Relaxed structures from a DFT study of Ti on Ga's site at the threading edge (a-type) dislocation in GaN (P63mc)

They can include metastable forms and reference structures, such as a clean host or a free molecule. Learned potentials proposed many of the starting structures, and made any amorphous part.

The defect in the perfect supercell (Ga335N336Ti, charge +1), relaxed in r2SCAN:
672
Lattice="17.5099 -19.2996 0 20.6935 19.2996 0 0 0 10.3674" pbc="T T T"
Ga 15.891 -14.682 0.009
Ga 19.128 -14.682 0.009
Ga 22.297 -14.697 -0.001
Ga 17.51 -11.938 0.001
Ga 1.598 -0.954 0.009
Ga 36.605 -0.954 0.009
Ga 4.783 -0.923 0.001
Ga 33.42 -0.923 0.001
Ga 3.217 1.85 0.009
Ga 34.987 1.85 0.009
Ga 33.416 4.602 0
Ga 20.693 15.609 0
N 17.51 -17.462 1.914
N 11.142 -11.947 1.949
N 23.877 -11.947 1.949
N 9.551 -9.19 1.948
N 12.734 -9.19 1.948
N 15.918 -9.19 1.949
N 19.102 -9.19 1.949
N 22.285 -9.19 1.948
N 25.469 -9.19 1.947
N 7.959 -6.433 1.948
N 11.142 -6.433 1.948
N 14.326 -6.433 1.947
N 17.51 -6.433 1.947
N 20.694 -6.433 1.947
N 23.877 -6.433 1.946
N 27.061 -6.433 1.947
N 30.245 -6.433 1.947
N 6.367 -3.676 1.95
N 9.55 -3.676 1.948
N 12.734 -3.676 1.947
N 15.918 -3.676 1.946
N 19.102 -3.676 1.946
N 22.285 -3.676 1.946
N 25.469 -3.676 1.946
N 28.653 -3.676 1.947
N 31.836 -3.676 1.949
N 7.959 -0.919 1.949
N 11.142 -0.919 1.947
N 14.326 -0.919 1.946
N 17.51 -0.919 1.945
N 20.694 -0.919 1.945
N 23.877 -0.919 1.946
N 27.061 -0.919 1.947
N 30.245 -0.919 1.949
N 9.551 1.838 1.948
N 12.734 1.838 1.946
N 15.918 1.838 1.945
N 19.102 1.838 1.945
N 22.285 1.838 1.945
N 25.469 1.838 1.946
N 28.653 1.838 1.948
N 7.959 4.596 1.949
N 11.143 4.595 1.947
N 14.326 4.595 1.946
N 17.51 4.595 1.945
N 20.694 4.595 1.945
N 23.877 4.595 1.946
N 27.061 4.595 1.947
N 30.244 4.596 1.949
N 9.551 7.352 1.947
N 12.735 7.353 1.946
N 15.918 7.353 1.946
N 19.102 7.352 1.946
N 22.285 7.352 1.946
N 25.469 7.352 1.947
N 28.652 7.352 1.948
N 11.143 10.11 1.946
N 14.326 10.11 1.946
N 17.51 10.11 1.947
N 20.694 10.11 1.947
N 23.877 10.11 1.947
N 27.06 10.11 1.948
N 15.918 12.867 1.948
N 19.102 12.867 1.949
N 22.285 12.867 1.949
N 25.469 12.867 1.949
N 15.917 -14.704 1.955
N 19.103 -14.704 1.955
N 22.285 -14.704 1.952
N 14.326 -11.947 1.951
N 17.51 -11.948 1.953
N 20.694 -11.948 1.951
N 1.592 -0.92 1.955
N 4.775 -0.919 1.953
N 33.428 -0.918 1.953
N 36.612 -0.92 1.955
N 3.185 1.839 1.955
N 6.367 1.839 1.951
N 31.836 1.839 1.951
N 35.018 1.839 1.955
N 33.428 4.595 1.952
N 17.51 15.623 1.951
N 20.693 15.624 1.952
N 23.877 15.623 1.951
Ga 14.317 -15.618 2.598
Ga 17.51 -15.595 2.6
Ga 20.703 -15.618 2.597
Ga 12.73 -12.862 2.591
Ga 15.915 -12.854 2.595
Ga 19.105 -12.854 2.595
Ga 22.29 -12.862 2.59
Ga 11.141 -10.107 2.587
Ga 14.325 -10.104 2.589
Ga 17.51 -10.102 2.589
Ga 20.695 -10.103 2.588
Ga 23.879 -10.106 2.587
Ga 27.062 -10.108 2.586
Ga 9.551 -7.352 2.586
Ga 25.469 -7.351 2.585
Ga 28.652 -7.353 2.585
Ga 12.734 -7.35 2.586
Ga 15.918 -7.348 2.587
Ga 19.102 -7.348 2.586
Ga 22.286 -7.349 2.586
Ga 4.779 -4.599 2.589
Ga 7.962 -4.596 2.587
Ga 11.144 -4.595 2.586
Ga 14.327 -4.593 2.585
Ga 17.51 -4.593 2.585
Ga 20.694 -4.593 2.585
Ga 23.877 -4.594 2.585
Ga 27.059 -4.595 2.585
Ga 30.241 -4.597 2.587
Ga 3.193 -1.847 2.595
Ga 6.373 -1.841 2.59
Ga 9.554 -1.839 2.587
Ga 12.736 -1.837 2.585
Ga 15.919 -1.837 2.584
Ga 19.102 -1.837 2.584
Ga 22.285 -1.837 2.584
Ga 25.467 -1.838 2.585
Ga 28.649 -1.839 2.587
Ga 31.83 -1.841 2.59
Ga 35.01 -1.847 2.595
Ga 1.616 0.905 2.601
Ga 4.788 0.916 2.595
Ga 7.965 0.918 2.588
Ga 11.146 0.919 2.586
Ga 14.328 0.919 2.584
Ga 17.51 0.92 2.584
Ga 20.693 0.919 2.584
Ga 23.876 0.919 2.584
Ga 27.058 0.919 2.586
Ga 30.238 0.918 2.588
Ga 33.416 0.915 2.595
Ga 36.587 0.905 2.6
Ga 6.374 3.678 2.59
Ga 9.555 3.677 2.587
Ga 12.736 3.676 2.585
Ga 15.919 3.676 2.584
Ga 19.102 3.676 2.584
Ga 22.284 3.676 2.584
Ga 25.467 3.676 2.585
Ga 28.649 3.676 2.587
Ga 31.83 3.678 2.59
Ga 7.962 6.435 2.587
Ga 11.145 6.434 2.585
Ga 14.327 6.433 2.584
Ga 17.51 6.432 2.584
Ga 20.693 6.432 2.584
Ga 23.876 6.432 2.585
Ga 27.059 6.433 2.586
Ga 30.241 6.435 2.588
Ga 12.735 9.19 2.585
Ga 15.918 9.189 2.585
Ga 19.101 9.188 2.585
Ga 22.285 9.188 2.586
Ga 25.469 9.189 2.586
Ga 28.652 9.191 2.586
Ga 14.325 11.945 2.586
Ga 17.508 11.944 2.587
Ga 20.693 11.943 2.587
Ga 23.878 11.944 2.587
Ga 27.062 11.946 2.587
Ga 15.914 14.7 2.589
Ga 19.1 14.698 2.59
Ga 22.287 14.698 2.59
Ga 20.693 17.451 2.598
N 14.326 -15.623 4.548
N 17.51 -15.626 4.545
N 20.694 -15.623 4.548
N 12.735 -12.866 4.543
N 15.918 -12.867 4.546
N 19.101 -12.867 4.546
N 22.285 -12.866 4.543
N 11.143 -10.109 4.54
N 14.327 -10.109 4.542
N 17.51 -10.109 4.542
N 20.693 -10.109 4.541
N 23.877 -10.109 4.54
N 27.06 -10.109 4.539
N 9.551 -7.352 4.54
N 12.735 -7.352 4.54
N 15.918 -7.352 4.54
N 19.102 -7.352 4.539
N 22.285 -7.352 4.539
N 25.469 -7.352 4.538
N 28.652 -7.352 4.538
N 4.775 -4.595 4.542
N 7.959 -4.595 4.54
N 11.143 -4.595 4.539
N 14.326 -4.595 4.538
N 17.51 -4.595 4.538
N 20.693 -4.595 4.538
N 23.877 -4.595 4.538
N 27.061 -4.595 4.538
N 30.244 -4.595 4.54
N 3.183 -1.838 4.546
N 6.367 -1.838 4.542
N 9.551 -1.838 4.54
N 12.734 -1.838 4.538
N 15.918 -1.838 4.537
N 19.102 -1.838 4.537
N 22.285 -1.838 4.537
N 25.469 -1.838 4.538
N 28.653 -1.838 4.54
N 31.836 -1.838 4.542
N 35.02 -1.838 4.546
N 1.589 0.92 4.545
N 4.775 0.919 4.546
N 7.959 0.919 4.541
N 11.143 0.919 4.539
N 14.326 0.919 4.537
N 17.51 0.919 4.537
N 20.694 0.919 4.537
N 23.877 0.919 4.537
N 27.061 0.919 4.539
N 30.244 0.919 4.542
N 33.428 0.919 4.546
N 36.614 0.92 4.545
N 6.367 3.676 4.543
N 9.551 3.676 4.54
N 12.734 3.676 4.538
N 15.918 3.676 4.537
N 19.102 3.676 4.537
N 22.285 3.676 4.537
N 25.469 3.676 4.538
N 28.653 3.676 4.54
N 31.836 3.676 4.543
N 7.959 6.433 4.54
N 11.142 6.433 4.538
N 14.326 6.433 4.538
N 17.51 6.434 4.537
N 20.694 6.434 4.538
N 23.877 6.433 4.538
N 27.061 6.433 4.539
N 30.245 6.433 4.541
N 12.734 9.191 4.538
N 15.918 9.191 4.538
N 19.102 9.191 4.538
N 22.285 9.191 4.539
N 25.469 9.191 4.539
N 28.653 9.191 4.54
N 14.326 11.948 4.539
N 17.51 11.948 4.54
N 20.694 11.948 4.54
N 23.877 11.948 4.54
N 27.061 11.948 4.54
N 15.918 14.705 4.542
N 19.102 14.705 4.543
N 22.285 14.705 4.543
N 20.693 17.461 4.548
Ga 17.51 -17.461 5.182
Ga 15.912 -14.698 5.183
Ga 19.108 -14.698 5.182
Ga 22.293 -14.7 5.182
Ga 11.139 -11.944 5.18
Ga 14.322 -11.942 5.182
Ga 17.51 -11.941 5.183
Ga 20.698 -11.942 5.181
Ga 23.881 -11.944 5.179
Ga 9.549 -9.189 5.178
Ga 12.733 -9.187 5.179
Ga 15.917 -9.186 5.18
Ga 19.103 -9.186 5.179
Ga 22.287 -9.187 5.178
Ga 25.471 -9.189 5.178
Ga 7.96 -6.434 5.178
Ga 11.143 -6.432 5.178
Ga 14.326 -6.431 5.178
Ga 17.51 -6.43 5.178
Ga 20.694 -6.431 5.177
Ga 23.878 -6.432 5.177
Ga 27.06 -6.433 5.177
Ga 30.243 -6.435 5.178
Ga 6.37 -3.678 5.18
Ga 9.553 -3.676 5.178
Ga 12.736 -3.675 5.177
Ga 15.919 -3.674 5.177
Ga 19.102 -3.674 5.176
Ga 22.285 -3.675 5.176
Ga 25.468 -3.676 5.177
Ga 28.65 -3.677 5.178
Ga 31.833 -3.679 5.18
Ga 1.594 -0.927 5.183
Ga 4.781 -0.922 5.183
Ga 7.963 -0.92 5.18
Ga 11.145 -0.919 5.178
Ga 14.328 -0.918 5.176
Ga 17.51 -0.918 5.176
Ga 20.693 -0.918 5.176
Ga 23.876 -0.919 5.176
Ga 27.058 -0.919 5.178
Ga 30.24 -0.92 5.18
Ga 33.422 -0.922 5.183
Ga 36.609 -0.927 5.183
Ga 3.192 1.841 5.182
Ga 6.374 1.839 5.181
Ga 9.555 1.839 5.178
Ga 12.737 1.839 5.177
Ga 15.919 1.838 5.176
Ga 19.102 1.838 5.176
Ga 22.284 1.838 5.176
Ga 25.467 1.838 5.177
Ga 28.648 1.838 5.179
Ga 31.829 1.839 5.182
Ga 35.011 1.84 5.183
Ga 7.964 4.597 5.179
Ga 11.146 4.596 5.177
Ga 14.328 4.595 5.176
Ga 17.51 4.595 5.176
Ga 20.693 4.595 5.176
Ga 23.876 4.595 5.176
Ga 27.058 4.595 5.178
Ga 30.239 4.597 5.18
Ga 33.42 4.599 5.183
Ga 9.553 7.354 5.178
Ga 12.736 7.352 5.177
Ga 15.918 7.351 5.176
Ga 19.101 7.351 5.176
Ga 22.285 7.351 5.177
Ga 25.467 7.352 5.177
Ga 28.65 7.353 5.178
Ga 11.143 10.109 5.177
Ga 14.326 10.108 5.177
Ga 17.509 10.107 5.177
Ga 20.693 10.106 5.178
Ga 23.877 10.107 5.178
Ga 27.06 10.108 5.178
Ga 15.917 12.863 5.179
Ga 19.101 12.861 5.179
Ga 22.286 12.861 5.18
Ga 25.47 12.863 5.179
Ga 17.507 15.617 5.182
Ga 20.693 15.615 5.183
Ga 23.879 15.617 5.182
N 17.51 -17.461 7.148
N 15.917 -14.704 7.14
N 19.102 -14.704 7.14
N 22.285 -14.704 7.136
N 11.142 -11.947 7.133
N 14.326 -11.947 7.135
N 17.51 -11.947 7.136
N 20.694 -11.947 7.135
N 23.877 -11.947 7.133
N 9.551 -9.19 7.132
N 12.734 -9.19 7.132
N 15.918 -9.19 7.133
N 19.102 -9.19 7.133
N 22.285 -9.19 7.132
N 25.469 -9.19 7.131
N 7.959 -6.433 7.132
N 11.142 -6.433 7.131
N 14.326 -6.433 7.131
N 17.51 -6.433 7.131
N 20.694 -6.433 7.13
N 23.877 -6.433 7.13
N 27.061 -6.433 7.13
N 30.245 -6.433 7.131
N 6.367 -3.676 7.133
N 9.551 -3.676 7.132
N 12.734 -3.676 7.13
N 15.918 -3.676 7.13
N 19.102 -3.676 7.13
N 22.285 -3.676 7.13
N 25.469 -3.676 7.13
N 28.653 -3.676 7.131
N 31.836 -3.676 7.133
N 1.592 -0.92 7.14
N 4.775 -0.919 7.136
N 7.959 -0.919 7.133
N 11.143 -0.919 7.131
N 14.326 -0.919 7.13
N 17.51 -0.919 7.129
N 20.694 -0.919 7.129
N 23.877 -0.919 7.129
N 27.061 -0.919 7.131
N 30.244 -0.919 7.133
N 33.428 -0.919 7.137
N 36.612 -0.919 7.141
N 3.184 1.838 7.14
N 6.367 1.839 7.135
N 9.551 1.838 7.132
N 12.734 1.838 7.13
N 15.918 1.838 7.129
N 19.102 1.838 7.129
N 22.285 1.838 7.129
N 25.469 1.838 7.13
N 28.653 1.838 7.132
N 31.836 1.839 7.135
N 35.019 1.839 7.141
N 7.959 4.596 7.133
N 11.143 4.595 7.13
N 14.326 4.595 7.129
N 17.51 4.595 7.129
N 20.694 4.595 7.129
N 23.877 4.595 7.13
N 27.061 4.595 7.131
N 30.244 4.596 7.133
N 33.428 4.595 7.136
N 9.551 7.352 7.131
N 12.735 7.353 7.13
N 15.918 7.353 7.13
N 19.102 7.352 7.13
N 22.285 7.352 7.13
N 25.469 7.352 7.13
N 28.652 7.352 7.132
N 11.143 10.109 7.13
N 14.326 10.11 7.13
N 17.51 10.11 7.131
N 20.694 10.109 7.131
N 23.877 10.109 7.131
N 27.06 10.109 7.131
N 15.918 12.867 7.132
N 19.102 12.867 7.133
N 22.285 12.867 7.133
N 25.469 12.866 7.132
N 17.51 15.624 7.135
N 20.694 15.623 7.136
N 23.877 15.623 7.135
Ga 17.51 -15.61 7.749
Ga 1.603 0.912 7.75
Ga 36.6 0.913 7.749
Ga 14.319 -15.619 7.773
Ga 20.701 -15.619 7.773
Ga 12.731 -12.862 7.773
Ga 15.916 -12.856 7.772
Ga 19.104 -12.856 7.772
Ga 22.29 -12.862 7.772
Ga 11.141 -10.107 7.771
Ga 14.325 -10.104 7.771
Ga 17.51 -10.102 7.772
Ga 20.695 -10.104 7.771
Ga 23.879 -10.106 7.77
Ga 27.062 -10.108 7.769
Ga 9.551 -7.352 7.77
Ga 25.469 -7.351 7.769
Ga 28.652 -7.353 7.769
Ga 12.734 -7.35 7.77
Ga 15.918 -7.348 7.77
Ga 19.102 -7.348 7.77
Ga 22.286 -7.349 7.769
Ga 4.779 -4.599 7.771
Ga 7.962 -4.596 7.771
Ga 11.144 -4.595 7.769
Ga 14.327 -4.593 7.769
Ga 17.51 -4.593 7.769
Ga 20.694 -4.593 7.768
Ga 23.877 -4.594 7.768
Ga 27.059 -4.595 7.769
Ga 30.241 -4.597 7.77
Ga 3.191 -1.845 7.772
Ga 6.373 -1.841 7.772
Ga 9.554 -1.839 7.77
Ga 12.736 -1.837 7.769
Ga 15.919 -1.837 7.768
Ga 19.102 -1.837 7.768
Ga 22.285 -1.837 7.768
Ga 25.467 -1.838 7.769
Ga 28.649 -1.839 7.77
Ga 31.83 -1.841 7.772
Ga 35.012 -1.845 7.772
Ga 4.785 0.916 7.772
Ga 7.965 0.918 7.771
Ga 11.146 0.919 7.769
Ga 14.328 0.919 7.768
Ga 17.51 0.92 7.767
Ga 20.693 0.919 7.767
Ga 23.876 0.919 7.768
Ga 27.058 0.919 7.769
Ga 30.239 0.918 7.771
Ga 33.418 0.916 7.772
Ga 6.373 3.678 7.772
Ga 9.555 3.677 7.77
Ga 12.736 3.676 7.768
Ga 15.919 3.676 7.768
Ga 19.102 3.676 7.768
Ga 22.284 3.676 7.768
Ga 25.467 3.676 7.769
Ga 28.649 3.676 7.77
Ga 31.83 3.677 7.773
Ga 7.962 6.435 7.771
Ga 11.145 6.434 7.769
Ga 14.327 6.433 7.768
Ga 17.51 6.432 7.768
Ga 20.693 6.432 7.768
Ga 23.876 6.432 7.769
Ga 27.059 6.433 7.769
Ga 30.241 6.435 7.771
Ga 12.735 9.19 7.769
Ga 15.918 9.189 7.769
Ga 19.101 9.188 7.769
Ga 22.285 9.188 7.769
Ga 25.469 9.189 7.769
Ga 28.652 9.191 7.77
Ga 14.325 11.945 7.769
Ga 17.508 11.944 7.77
Ga 20.693 11.944 7.771
Ga 23.878 11.944 7.771
Ga 27.062 11.946 7.77
Ga 15.914 14.7 7.771
Ga 19.1 14.699 7.773
Ga 22.287 14.699 7.773
Ga 20.693 17.453 7.773
N 14.326 -15.623 9.729
N 17.51 -15.634 9.738
N 20.694 -15.623 9.729
N 12.735 -12.866 9.726
N 15.919 -12.866 9.728
N 19.1 -12.866 9.727
N 22.285 -12.866 9.726
N 11.143 -10.109 9.724
N 14.327 -10.109 9.725
N 17.51 -10.11 9.726
N 20.693 -10.109 9.725
N 23.877 -10.109 9.723
N 27.06 -10.109 9.722
N 9.551 -7.352 9.723
N 12.735 -7.352 9.723
N 15.918 -7.352 9.723
N 19.101 -7.352 9.723
N 22.285 -7.352 9.723
N 25.469 -7.352 9.722
N 28.652 -7.352 9.722
N 4.776 -4.595 9.725
N 7.959 -4.595 9.724
N 11.143 -4.595 9.723
N 14.326 -4.595 9.722
N 17.51 -4.595 9.722
N 20.693 -4.595 9.722
N 23.877 -4.595 9.722
N 27.06 -4.595 9.722
N 30.244 -4.595 9.723
N 3.185 -1.837 9.728
N 6.367 -1.838 9.726
N 9.551 -1.838 9.723
N 12.734 -1.838 9.722
N 15.918 -1.838 9.721
N 19.102 -1.838 9.721
N 22.285 -1.838 9.721
N 25.469 -1.838 9.722
N 28.653 -1.838 9.723
N 31.837 -1.838 9.726
N 35.019 -1.836 9.728
N 1.583 0.924 9.738
N 4.775 0.918 9.727
N 7.959 0.918 9.725
N 11.143 0.919 9.722
N 14.326 0.919 9.721
N 17.51 0.919 9.721
N 20.694 0.919 9.721
N 23.877 0.919 9.721
N 27.061 0.919 9.723
N 30.244 0.918 9.725
N 33.428 0.918 9.728
N 36.621 0.925 9.738
N 6.367 3.676 9.726
N 9.551 3.676 9.723
N 12.734 3.676 9.722
N 15.918 3.676 9.721
N 19.102 3.676 9.721
N 22.285 3.676 9.721
N 25.469 3.676 9.722
N 28.653 3.676 9.724
N 31.836 3.676 9.726
N 7.959 6.433 9.724
N 11.142 6.433 9.722
N 14.326 6.433 9.721
N 17.51 6.434 9.721
N 20.694 6.434 9.721
N 23.877 6.433 9.722
N 27.061 6.433 9.723
N 30.245 6.433 9.724
N 12.734 9.191 9.722
N 15.918 9.191 9.722
N 19.102 9.191 9.722
N 22.285 9.191 9.722
N 25.469 9.191 9.723
N 28.653 9.19 9.723
N 14.326 11.948 9.723
N 17.509 11.948 9.723
N 20.694 11.948 9.724
N 23.877 11.948 9.724
N 27.061 11.948 9.723
N 15.917 14.705 9.725
N 19.101 14.705 9.726
N 22.286 14.705 9.726
N 20.694 17.462 9.729
Ti 17.51 -17.462 10.35
Ga 11.138 -11.944 10.364
Ga 14.32 -11.939 10.366
Ga 20.7 -11.939 10.366
Ga 23.882 -11.943 10.363
Ga 9.549 -9.189 10.362
Ga 12.733 -9.187 10.363
Ga 15.918 -9.185 10.364
Ga 19.103 -9.185 10.363
Ga 22.288 -9.186 10.362
Ga 25.471 -9.188 10.361
Ga 7.96 -6.434 10.362
Ga 11.143 -6.432 10.362
Ga 14.326 -6.431 10.362
Ga 17.51 -6.43 10.361
Ga 20.694 -6.43 10.361
Ga 23.878 -6.431 10.361
Ga 27.06 -6.433 10.361
Ga 30.243 -6.435 10.361
Ga 6.371 -3.679 10.364
Ga 9.553 -3.676 10.362
Ga 12.736 -3.675 10.361
Ga 15.919 -3.674 10.36
Ga 19.102 -3.674 10.36
Ga 22.285 -3.675 10.36
Ga 25.468 -3.676 10.36
Ga 28.65 -3.677 10.362
Ga 31.832 -3.679 10.364
Ga 7.964 -0.92 10.364
Ga 11.145 -0.919 10.361
Ga 14.328 -0.918 10.36
Ga 17.51 -0.918 10.359
Ga 20.693 -0.918 10.359
Ga 23.876 -0.919 10.36
Ga 27.058 -0.919 10.361
Ga 30.24 -0.921 10.364
Ga 6.378 1.84 10.366
Ga 9.555 1.839 10.362
Ga 12.737 1.839 10.36
Ga 15.919 1.838 10.359
Ga 19.102 1.838 10.359
Ga 22.284 1.838 10.36
Ga 25.467 1.838 10.36
Ga 28.648 1.838 10.362
Ga 31.826 1.839 10.366
Ga 7.965 4.597 10.363
Ga 11.146 4.596 10.361
Ga 14.328 4.595 10.36
Ga 17.51 4.595 10.359
Ga 20.693 4.595 10.36
Ga 23.876 4.595 10.36
Ga 27.058 4.595 10.361
Ga 30.239 4.597 10.364
Ga 9.553 7.354 10.361
Ga 12.736 7.352 10.36
Ga 15.918 7.351 10.36
Ga 19.101 7.351 10.36
Ga 22.285 7.351 10.36
Ga 25.468 7.352 10.361
Ga 28.65 7.353 10.362
Ga 11.143 10.109 10.361
Ga 14.326 10.108 10.361
Ga 17.509 10.107 10.361
Ga 20.693 10.106 10.361
Ga 23.877 10.107 10.362
Ga 27.06 10.108 10.362
Ga 15.916 12.863 10.362
Ga 19.1 12.86 10.363
Ga 22.286 12.86 10.363
Ga 25.47 12.863 10.363
Ga 17.506 15.614 10.366
Ga 23.881 15.614 10.366
